Relaxed structures from a DFT study of SiMe3(NMe2) adsorbed on bare wurtzite ZnO(10-10)

They can include metastable forms and reference structures, such as a clean host or a free molecule. Learned potentials proposed many of the starting structures, and made any amorphous part.

A slab (C5H15NO64SiZn64), relaxed in r2SCAN+rVV10 with the first 64 atoms held:
150
Lattice="12.9027 0 0 0 10.3924 0 0 0 30" pbc="T T F"
O 1.611 1.972 5
O 4.837 1.972 5
O 8.062 1.972 5
O 11.288 1.972 5
O 1.611 7.168 5
O 4.837 7.168 5
O 8.062 7.168 5
O 11.288 7.168 5
Zn 1.607 0.163 5.344
Zn 4.833 0.163 5.344
Zn 8.059 0.163 5.344
Zn 11.284 0.163 5.344
Zn 1.607 5.359 5.344
Zn 4.833 5.359 5.344
Zn 8.059 5.359 5.344
Zn 11.284 5.359 5.344
Zn 3.224 2.578 5.815
Zn 6.45 2.578 5.815
Zn 9.675 2.578 5.815
Zn 12.901 2.578 5.815
Zn 3.224 7.774 5.815
Zn 6.45 7.774 5.815
Zn 9.675 7.774 5.815
Zn 12.901 7.774 5.815
O 3.22 4.541 5.964
O 6.446 4.541 5.964
O 9.671 4.541 5.964
O 12.897 4.541 5.964
O 3.22 9.737 5.964
O 6.446 9.737 5.964
O 9.671 9.737 5.964
O 12.897 9.737 5.964
O 0.003 1.941 7.765
O 3.228 1.941 7.765
O 6.454 1.941 7.765
O 9.68 1.941 7.765
O 0.003 7.137 7.765
O 3.228 7.137 7.765
O 6.454 7.137 7.765
O 9.68 7.137 7.765
Zn -0.001 5.179 7.878
Zn 3.225 5.179 7.878
Zn 6.45 5.179 7.878
Zn 9.676 5.179 7.878
Zn -0.001 10.376 7.878
Zn 3.225 10.376 7.878
Zn 6.45 10.376 7.878
Zn 9.676 10.376 7.878
Zn 1.616 2.556 8.675
Zn 4.841 2.556 8.675
Zn 8.067 2.556 8.675
Zn 11.293 2.556 8.675
Zn 1.616 7.752 8.675
Zn 4.841 7.752 8.675
Zn 8.067 7.752 8.675
Zn 11.293 7.752 8.675
O 1.612 4.53 8.758
O 4.838 4.53 8.758
O 8.064 4.53 8.758
O 11.289 4.53 8.758
O 1.612 9.726 8.758
O 4.838 9.726 8.758
O 8.064 9.726 8.758
O 11.289 9.726 8.758
O 1.614 1.935 10.56
O 4.831 1.929 10.555
O 8.067 1.931 10.556
O 11.299 1.931 10.555
Zn 1.61 5.158 10.643
Zn 4.836 5.168 10.635
Zn 8.066 5.158 10.635
Zn 11.287 5.171 10.636
O 1.609 7.132 10.563
O 4.86 7.139 10.57
O 8.069 7.123 10.553
O 11.265 7.141 10.572
Zn 4.835 10.344 10.639
Zn 8.067 10.345 10.637
Zn 11.299 10.345 10.638
Zn 1.618 10.351 10.642
Zn 0.001 2.589 11.435
Zn 3.226 2.586 11.436
Zn 6.448 2.566 11.425
Zn 9.684 2.572 11.428
Zn 3.233 7.776 11.43
Zn 12.887 7.779 11.439
O 6.448 4.526 11.536
O 9.679 4.533 11.547
Zn 6.491 7.779 11.484
Zn 9.643 7.778 11.505
O 6.448 9.739 11.536
O 9.684 9.738 11.53
O 3.226 4.545 11.558
O 12.897 4.548 11.56
O 0.009 9.738 11.554
O 3.227 9.735 11.563
O 6.447 1.917 13.338
O 9.684 1.931 13.34
O 3.228 1.948 13.353
O 0.001 1.961 13.353
Zn 6.443 5.197 13.446
O 3.225 7.146 13.351
O 12.893 7.149 13.356
O 6.485 7.153 13.374
O 9.638 7.158 13.397
Zn 3.228 5.182 13.505
Zn 9.671 5.201 13.463
Zn 12.892 5.186 13.505
Zn 6.485 10.326 13.48
Zn 9.665 10.335 13.47
Zn 0.005 10.384 13.494
Zn 3.243 10.374 13.509
Zn 8.062 2.746 13.915
Zn 4.852 2.764 13.946
Zn 1.607 7.975 13.947
Zn 4.855 7.958 13.935
Zn 1.617 2.777 13.958
Zn 11.28 2.772 13.954
Zn 11.273 7.96 14.001
O 1.608 4.584 14.328
O 4.851 4.57 14.321
O 8.053 4.556 14.286
O 11.27 4.581 14.337
O 8.081 9.717 14.281
O 1.62 9.78 14.324
O 4.856 9.763 14.336
O 11.295 9.791 14.31
Zn 8.062 7.817 14.399
H 10.97 6.586 15.784
H 6.712 5.547 16.116
H 5.674 6.981 16.089
H 10.647 8.328 16.24
H 8.907 4.493 16.305
H 6.568 9.167 16.363
N 7.72 7.387 16.456
C 6.531 6.512 16.584
C 10.712 7.291 16.59
H 8.22 9.402 16.913
C 7.361 8.736 16.978
C 9.056 4.843 17.33
H 11.534 7.248 17.31
Si 9.126 6.694 17.374
H 6.252 6.37 17.636
H 10.008 4.449 17.695
H 8.258 4.441 17.958
H 7.016 8.668 18.014
C 9.035 7.29 19.143
H 9.209 8.363 19.242
H 8.075 7.058 19.609
H 9.807 6.774 19.72

A slab (C5H15NO64SiZn64), relaxed in r2SCAN+rVV10 with the first 64 atoms held:
150
Lattice="12.9027 0 0 0 10.3924 0 0 0 30" pbc="T T F"
O 1.611 1.972 5
O 4.837 1.972 5
O 8.062 1.972 5
O 11.288 1.972 5
O 1.611 7.168 5
O 4.837 7.168 5
O 8.062 7.168 5
O 11.288 7.168 5
Zn 1.607 0.163 5.344
Zn 4.833 0.163 5.344
Zn 8.059 0.163 5.344
Zn 11.284 0.163 5.344
Zn 1.607 5.359 5.344
Zn 4.833 5.359 5.344
Zn 8.059 5.359 5.344
Zn 11.284 5.359 5.344
Zn 3.224 2.578 5.815
Zn 6.45 2.578 5.815
Zn 9.675 2.578 5.815
Zn 12.901 2.578 5.815
Zn 3.224 7.774 5.815
Zn 6.45 7.774 5.815
Zn 9.675 7.774 5.815
Zn 12.901 7.774 5.815
O 3.22 4.541 5.964
O 6.446 4.541 5.964
O 9.671 4.541 5.964
O 12.897 4.541 5.964
O 3.22 9.737 5.964
O 6.446 9.737 5.964
O 9.671 9.737 5.964
O 12.897 9.737 5.964
O 0.003 1.941 7.765
O 3.228 1.941 7.765
O 6.454 1.941 7.765
O 9.68 1.941 7.765
O 0.003 7.137 7.765
O 3.228 7.137 7.765
O 6.454 7.137 7.765
O 9.68 7.137 7.765
Zn -0.001 5.179 7.878
Zn 3.225 5.179 7.878
Zn 6.45 5.179 7.878
Zn 9.676 5.179 7.878
Zn -0.001 10.376 7.878
Zn 3.225 10.376 7.878
Zn 6.45 10.376 7.878
Zn 9.676 10.376 7.878
Zn 1.616 2.556 8.675
Zn 4.841 2.556 8.675
Zn 8.067 2.556 8.675
Zn 11.293 2.556 8.675
Zn 1.616 7.752 8.675
Zn 4.841 7.752 8.675
Zn 8.067 7.752 8.675
Zn 11.293 7.752 8.675
O 1.612 4.53 8.758
O 4.838 4.53 8.758
O 8.064 4.53 8.758
O 11.289 4.53 8.758
O 1.612 9.726 8.758
O 4.838 9.726 8.758
O 8.064 9.726 8.758
O 11.289 9.726 8.758
O 1.615 1.928 10.554
O 4.814 1.945 10.574
O 8.066 1.934 10.561
O 11.317 1.945 10.574
Zn 4.844 5.149 10.638
Zn 11.286 5.149 10.638
Zn 1.613 5.153 10.634
Zn 8.065 5.157 10.641
O 1.614 7.13 10.557
O 4.846 7.126 10.556
O 8.066 7.132 10.561
O 11.286 7.127 10.556
Zn 1.614 10.355 10.633
Zn 4.839 10.366 10.637
Zn 8.065 10.352 10.643
Zn 11.291 10.366 10.636
Zn 6.443 2.581 11.431
Zn 9.688 2.581 11.431
Zn 3.232 7.774 11.429
Zn 6.452 7.783 11.436
Zn 9.68 7.783 11.436
Zn 12.9 7.774 11.429
Zn 0.042 2.577 11.501
Zn 3.187 2.577 11.502
O 3.229 4.538 11.529
O 12.901 4.538 11.529
O 0 9.733 11.544
O 3.227 9.733 11.544
O 6.456 4.54 11.554
O 9.674 4.54 11.555
O 6.448 9.741 11.556
O 9.681 9.741 11.556
O 3.238 7.122 13.336
O 12.893 7.122 13.336
O 6.452 1.948 13.351
O 9.679 1.948 13.351
O 0.056 1.966 13.402
O 3.173 1.966 13.404
O 6.449 7.148 13.353
O 9.681 7.148 13.353
Zn 0.012 0.005 13.462
Zn 3.215 0.005 13.463
Zn 0.021 5.141 13.459
Zn 3.208 5.141 13.46
Zn 6.448 5.181 13.498
Zn 9.684 5.181 13.499
Zn 6.447 10.377 13.505
Zn 9.684 10.377 13.505
Zn 4.819 2.749 13.942
Zn 11.313 2.75 13.942
Zn 1.614 7.923 13.932
Zn 8.066 2.779 13.95
Zn 4.83 7.972 13.951
Zn 8.065 7.966 13.959
Zn 11.301 7.972 13.951
O 1.614 4.575 14.301
O 4.834 4.562 14.302
O 8.066 4.584 14.322
O 11.298 4.563 14.303
O 1.613 9.732 14.298
O 4.82 9.779 14.32
O 8.065 9.774 14.323
O 11.31 9.779 14.32
Zn 1.614 2.68 14.432
H 0.419 0.389 16.023
H 2.778 0.372 16.025
H 3.447 4.624 16.197
H 12.721 4.658 16.192
N 1.61 2.089 16.437
H 3.715 1.819 16.467
H 12.404 1.85 16.459
C 2.809 1.246 16.676
C 0.398 1.264 16.673
C 0.062 4.516 17.246
C 3.193 4.489 17.25
Si 1.619 3.544 17.529
H 0.349 0.924 17.713
H 2.85 0.904 17.716
H 4.043 4.01 17.742
H 12.105 4.049 17.732
H 0.183 5.507 17.694
H 3.087 5.483 17.694
C 1.613 2.938 19.303
H 2.491 2.343 19.558
H 0.721 2.363 19.559
H 1.623 3.816 19.956

A slab (C5H15NO64SiZn64), relaxed in r2SCAN+rVV10 with the first 64 atoms held:
150
Lattice="12.9027 0 0 0 10.3924 0 0 0 30" pbc="T T F"
O 1.611 1.972 5
O 4.837 1.972 5
O 8.062 1.972 5
O 11.288 1.972 5
O 1.611 7.168 5
O 4.837 7.168 5
O 8.062 7.168 5
O 11.288 7.168 5
Zn 1.607 0.163 5.344
Zn 4.833 0.163 5.344
Zn 8.059 0.163 5.344
Zn 11.284 0.163 5.344
Zn 1.607 5.359 5.344
Zn 4.833 5.359 5.344
Zn 8.059 5.359 5.344
Zn 11.284 5.359 5.344
Zn 3.224 2.578 5.815
Zn 6.45 2.578 5.815
Zn 9.675 2.578 5.815
Zn 12.901 2.578 5.815
Zn 3.224 7.774 5.815
Zn 6.45 7.774 5.815
Zn 9.675 7.774 5.815
Zn 12.901 7.774 5.815
O 3.22 4.541 5.964
O 6.446 4.541 5.964
O 9.671 4.541 5.964
O 12.897 4.541 5.964
O 3.22 9.737 5.964
O 6.446 9.737 5.964
O 9.671 9.737 5.964
O 12.897 9.737 5.964
O 0.003 1.941 7.765
O 3.228 1.941 7.765
O 6.454 1.941 7.765
O 9.68 1.941 7.765
O 0.003 7.137 7.765
O 3.228 7.137 7.765
O 6.454 7.137 7.765
O 9.68 7.137 7.765
Zn -0.001 5.179 7.878
Zn 3.225 5.179 7.878
Zn 6.45 5.179 7.878
Zn 9.676 5.179 7.878
Zn -0.001 10.376 7.878
Zn 3.225 10.376 7.878
Zn 6.45 10.376 7.878
Zn 9.676 10.376 7.878
Zn 1.616 2.556 8.675
Zn 4.841 2.556 8.675
Zn 8.067 2.556 8.675
Zn 11.293 2.556 8.675
Zn 1.616 7.752 8.675
Zn 4.841 7.752 8.675
Zn 8.067 7.752 8.675
Zn 11.293 7.752 8.675
O 1.612 4.53 8.758
O 4.838 4.53 8.758
O 8.064 4.53 8.758
O 11.289 4.53 8.758
O 1.612 9.726 8.758
O 4.838 9.726 8.758
O 8.064 9.726 8.758
O 11.289 9.726 8.758
O 1.615 1.927 10.555
O 4.817 1.946 10.573
O 8.069 1.935 10.561
O 11.316 1.945 10.572
Zn 4.844 5.149 10.639
Zn 11.285 5.149 10.637
Zn 1.616 5.15 10.637
Zn 8.065 5.157 10.64
O 1.615 7.128 10.557
O 4.847 7.126 10.555
O 8.065 7.133 10.561
O 11.283 7.126 10.554
Zn 1.614 10.353 10.635
Zn 4.839 10.367 10.637
Zn 8.064 10.353 10.643
Zn 11.287 10.366 10.635
Zn 6.446 2.583 11.428
Zn 9.692 2.583 11.435
Zn 3.233 7.773 11.428
Zn 6.451 7.785 11.436
Zn 9.678 7.782 11.437
Zn 12.898 7.772 11.425
Zn 0.038 2.576 11.499
Zn 3.189 2.576 11.499
O 3.232 4.537 11.535
O 12.9 4.537 11.526
O 3.229 9.732 11.545
O 12.899 9.731 11.539
O 6.457 4.542 11.557
O 9.673 4.542 11.555
O 6.448 9.743 11.559
O 9.679 9.741 11.559
O 6.454 1.952 13.349
O 3.243 7.121 13.336
O 12.886 7.117 13.331
O 0.054 1.963 13.398
O 3.185 1.962 13.403
O 9.681 1.951 13.35
O 6.449 7.155 13.355
O 9.68 7.151 13.354
Zn 0.008 0 13.458
Zn 3.212 0 13.469
Zn 0.008 5.135 13.457
Zn 3.215 5.141 13.472
Zn 6.451 5.188 13.5
Zn 9.688 5.181 13.497
Zn 6.444 10.381 13.506
Zn 9.68 10.382 13.505
Zn 4.825 2.764 13.936
Zn 8.068 2.783 13.945
Zn 1.611 7.914 13.915
Zn 11.301 7.974 13.949
Zn 11.313 2.74 13.983
Zn 4.83 7.979 13.953
Zn 8.066 7.973 13.958
O 1.61 4.569 14.288
O 4.841 4.573 14.317
O 8.068 4.587 14.326
O 11.295 4.567 14.314
O 1.605 9.722 14.273
O 4.82 9.786 14.333
O 8.063 9.779 14.328
O 11.306 9.781 14.324
Zn 1.611 2.664 14.404
H 11.994 1.159 15.928
H 3.072 0.59 16.161
H 11.118 2.707 16.227
H 3.911 2.784 16.346
H 0.438 4.98 16.255
H 1.395 0.228 16.533
N 1.855 2.301 16.469
H 2.837 4.182 16.459
C 11.779 1.944 16.662
C 2.22 0.896 16.773
C 3.004 3.17 16.822
C 0.236 4.648 17.277
H 11.193 1.46 17.448
Si 0.378 2.801 17.387
H 12.123 4.954 17.539
H 2.498 0.791 17.828
H 3.184 3.175 17.903
H 0.933 5.149 17.952
C 0.577 2.262 19.166
H 0.539 1.178 19.281
H 1.504 2.621 19.618
H 12.654 2.681 19.75

A slab (C5H15NO64SiZn64), relaxed in r2SCAN+rVV10 with the first 64 atoms held:
150
Lattice="12.9027 0 0 0 10.3924 0 0 0 30" pbc="T T F"
O 1.611 1.972 5
O 4.837 1.972 5
O 8.062 1.972 5
O 11.288 1.972 5
O 1.611 7.168 5
O 4.837 7.168 5
O 8.062 7.168 5
O 11.288 7.168 5
Zn 1.607 0.163 5.344
Zn 4.833 0.163 5.344
Zn 8.059 0.163 5.344
Zn 11.284 0.163 5.344
Zn 1.607 5.359 5.344
Zn 4.833 5.359 5.344
Zn 8.059 5.359 5.344
Zn 11.284 5.359 5.344
Zn 3.224 2.578 5.815
Zn 6.45 2.578 5.815
Zn 9.675 2.578 5.815
Zn 12.901 2.578 5.815
Zn 3.224 7.774 5.815
Zn 6.45 7.774 5.815
Zn 9.675 7.774 5.815
Zn 12.901 7.774 5.815
O 3.22 4.541 5.964
O 6.446 4.541 5.964
O 9.671 4.541 5.964
O 12.897 4.541 5.964
O 3.22 9.737 5.964
O 6.446 9.737 5.964
O 9.671 9.737 5.964
O 12.897 9.737 5.964
O 0.003 1.941 7.765
O 3.228 1.941 7.765
O 6.454 1.941 7.765
O 9.68 1.941 7.765
O 0.003 7.137 7.765
O 3.228 7.137 7.765
O 6.454 7.137 7.765
O 9.68 7.137 7.765
Zn -0.001 5.179 7.878
Zn 3.225 5.179 7.878
Zn 6.45 5.179 7.878
Zn 9.676 5.179 7.878
Zn -0.001 10.376 7.878
Zn 3.225 10.376 7.878
Zn 6.45 10.376 7.878
Zn 9.676 10.376 7.878
Zn 1.616 2.556 8.675
Zn 4.841 2.556 8.675
Zn 8.067 2.556 8.675
Zn 11.293 2.556 8.675
Zn 1.616 7.752 8.675
Zn 4.841 7.752 8.675
Zn 8.067 7.752 8.675
Zn 11.293 7.752 8.675
O 1.612 4.53 8.758
O 4.838 4.53 8.758
O 8.064 4.53 8.758
O 11.289 4.53 8.758
O 1.612 9.726 8.758
O 4.838 9.726 8.758
O 8.064 9.726 8.758
O 11.289 9.726 8.758
O 1.64 1.945 10.574
O 4.84 1.928 10.554
O 8.04 1.945 10.575
O 11.291 1.934 10.561
Zn 1.609 5.149 10.638
Zn 8.07 5.149 10.638
Zn 4.84 5.153 10.634
Zn 11.291 5.156 10.64
O 1.609 7.126 10.556
O 4.84 7.13 10.557
O 8.071 7.126 10.556
O 11.292 7.132 10.561
Zn 1.614 10.366 10.636
Zn 4.84 10.354 10.633
Zn 8.064 10.366 10.637
Zn 11.29 10.352 10.643
Zn 0.011 2.581 11.431
Zn 9.669 2.581 11.431
Zn 0.003 7.782 11.437
Zn 3.223 7.773 11.429
Zn 6.458 7.774 11.429
Zn 9.678 7.783 11.436
Zn 3.268 2.577 11.501
Zn 6.413 2.577 11.502
O 3.224 4.538 11.529
O 6.455 4.538 11.529
O 3.226 9.732 11.543
O 6.453 9.733 11.545
O 9.682 4.54 11.554
O 12.9 4.54 11.555
O 0.004 9.741 11.556
O 9.674 9.741 11.556
O 3.216 7.121 13.336
O 6.464 7.122 13.336
O 0.003 1.948 13.351
O 9.678 1.948 13.351
O 3.282 1.966 13.401
O 6.399 1.966 13.405
O 0.005 7.148 13.354
O 9.676 7.148 13.353
Zn 3.238 0.005 13.46
Zn 6.441 0.004 13.464
Zn 3.246 5.14 13.46
Zn 6.434 5.141 13.459
Zn 0.008 5.181 13.499
Zn 9.675 5.182 13.497
Zn 0.007 10.377 13.504
Zn 9.672 10.377 13.505
Zn 1.636 2.749 13.942
Zn 8.045 2.75 13.943
Zn 4.84 7.922 13.932
Zn 11.291 2.779 13.95
Zn 1.625 7.972 13.951
Zn 8.056 7.972 13.952
Zn 11.292 7.966 13.96
O 1.622 4.562 14.305
O 4.841 4.574 14.301
O 8.06 4.563 14.301
O 11.292 4.584 14.322
O 4.838 9.731 14.298
O 1.633 9.779 14.32
O 8.046 9.779 14.321
O 11.291 9.774 14.323
Zn 4.84 2.679 14.433
H 5.96 0.349 16.032
H 3.601 0.409 16.017
H 6.679 4.622 16.196
H 3.055 4.663 16.197
N 4.824 2.088 16.438
H 6.925 1.779 16.465
H 2.712 1.886 16.462
C 6.008 1.225 16.679
C 3.599 1.283 16.67
C 6.438 4.468 17.249
C 3.308 4.532 17.25
Si 4.854 3.542 17.53
H 3.544 0.938 17.709
H 6.044 0.888 17.721
H 7.286 3.965 17.72
H 3.448 5.528 17.683
H 6.353 5.453 17.716
H 2.447 4.085 17.752
C 4.843 2.936 19.305
H 5.721 2.339 19.561
H 3.951 2.361 19.559
H 4.853 3.813 19.958

A slab (C5H15NO64SiZn64), relaxed in r2SCAN+rVV10 with the first 64 atoms held:
150
Lattice="12.9027 0 0 0 10.3924 0 0 0 30" pbc="T T F"
O 1.611 1.972 5
O 4.837 1.972 5
O 8.062 1.972 5
O 11.288 1.972 5
O 1.611 7.168 5
O 4.837 7.168 5
O 8.062 7.168 5
O 11.288 7.168 5
Zn 1.607 0.163 5.344
Zn 4.833 0.163 5.344
Zn 8.059 0.163 5.344
Zn 11.284 0.163 5.344
Zn 1.607 5.359 5.344
Zn 4.833 5.359 5.344
Zn 8.059 5.359 5.344
Zn 11.284 5.359 5.344
Zn 3.224 2.578 5.815
Zn 6.45 2.578 5.815
Zn 9.675 2.578 5.815
Zn 12.901 2.578 5.815
Zn 3.224 7.774 5.815
Zn 6.45 7.774 5.815
Zn 9.675 7.774 5.815
Zn 12.901 7.774 5.815
O 3.22 4.541 5.964
O 6.446 4.541 5.964
O 9.671 4.541 5.964
O 12.897 4.541 5.964
O 3.22 9.737 5.964
O 6.446 9.737 5.964
O 9.671 9.737 5.964
O 12.897 9.737 5.964
O 0.003 1.941 7.765
O 3.228 1.941 7.765
O 6.454 1.941 7.765
O 9.68 1.941 7.765
O 0.003 7.137 7.765
O 3.228 7.137 7.765
O 6.454 7.137 7.765
O 9.68 7.137 7.765
Zn -0.001 5.179 7.878
Zn 3.225 5.179 7.878
Zn 6.45 5.179 7.878
Zn 9.676 5.179 7.878
Zn -0.001 10.376 7.878
Zn 3.225 10.376 7.878
Zn 6.45 10.376 7.878
Zn 9.676 10.376 7.878
Zn 1.616 2.556 8.675
Zn 4.841 2.556 8.675
Zn 8.067 2.556 8.675
Zn 11.293 2.556 8.675
Zn 1.616 7.752 8.675
Zn 4.841 7.752 8.675
Zn 8.067 7.752 8.675
Zn 11.293 7.752 8.675
O 1.612 4.53 8.758
O 4.838 4.53 8.758
O 8.064 4.53 8.758
O 11.289 4.53 8.758
O 1.612 9.726 8.758
O 4.838 9.726 8.758
O 8.064 9.726 8.758
O 11.289 9.726 8.758
O 1.611 1.931 10.557
O 4.843 1.932 10.558
O 8.069 1.932 10.558
O 11.29 1.933 10.559
Zn 1.61 5.162 10.636
Zn 4.841 5.162 10.636
Zn 8.067 5.16 10.64
Zn 11.29 5.159 10.641
O 1.62 7.132 10.56
O 4.832 7.132 10.562
O 8.059 7.133 10.563
O 11.296 7.132 10.562
Zn 1.611 10.347 10.64
Zn 4.842 10.348 10.639
Zn 8.066 10.348 10.641
Zn 11.288 10.349 10.641
Zn 0.001 2.579 11.438
Zn 3.225 2.572 11.433
Zn 6.456 2.58 11.434
Zn 9.679 2.585 11.439
Zn 9.678 7.776 11.438
O 3.226 4.533 11.537
O 6.452 4.538 11.549
Zn 0.014 7.78 11.451
Zn 3.225 7.782 11.472
Zn 6.439 7.779 11.452
O 3.227 9.741 11.543
O 12.9 9.738 11.55
O 0 4.538 11.551
O 9.678 4.543 11.557
O 6.454 9.737 11.552
O 9.677 9.734 11.556
O 3.225 1.936 13.347
O 6.457 1.941 13.348
O 0.003 1.944 13.353
O 9.679 1.947 13.353
O 0.002 7.144 13.354
O 6.446 7.145 13.36
O 9.677 7.142 13.356
O 3.224 7.152 13.368
Zn 3.224 5.189 13.452
Zn 6.459 5.183 13.486
Zn 9.679 5.179 13.507
Zn 12.899 5.182 13.489
Zn 0.009 10.365 13.494
Zn 3.227 10.35 13.486
Zn 6.444 10.363 13.497
Zn 9.678 10.374 13.502
Zn 4.839 2.754 13.945
Zn 1.618 2.76 13.964
Zn 8.066 2.766 13.965
Zn 11.294 2.765 13.966
Zn 8.061 7.964 13.965
Zn 11.294 7.965 13.963
Zn 1.604 7.917 14.102
Zn 4.839 7.923 14.087
O 1.621 4.574 14.306
O 4.833 4.568 14.295
O 8.062 4.573 14.325
O 11.294 4.572 14.327
O 1.616 9.769 14.313
O 4.837 9.768 14.322
O 8.063 9.771 14.323
O 11.293 9.773 14.322
H 1.713 6.344 15.74
H 4.702 6.308 15.779
H 1.766 8.118 16.263
H 4.647 8.061 16.315
H 3.918 4.278 16.436
C 4.687 7.006 16.63
C 1.695 7.064 16.576
H 2.396 3.553 16.981
H 0.73 6.942 17.072
H 5.625 6.866 17.17
C 3.363 3.958 17.32
Si 3.17 6.682 17.69
H 3.92 3.141 17.796
N 3.194 5.056 18.255
H 3.273 8.878 18.778
C 3.14 7.855 19.138
H 1.464 4.29 19.231
C 2.481 4.65 19.45
H 2.192 7.824 19.679
H 3.944 7.642 19.846
H 3.016 3.832 19.948
H 2.405 5.475 20.158
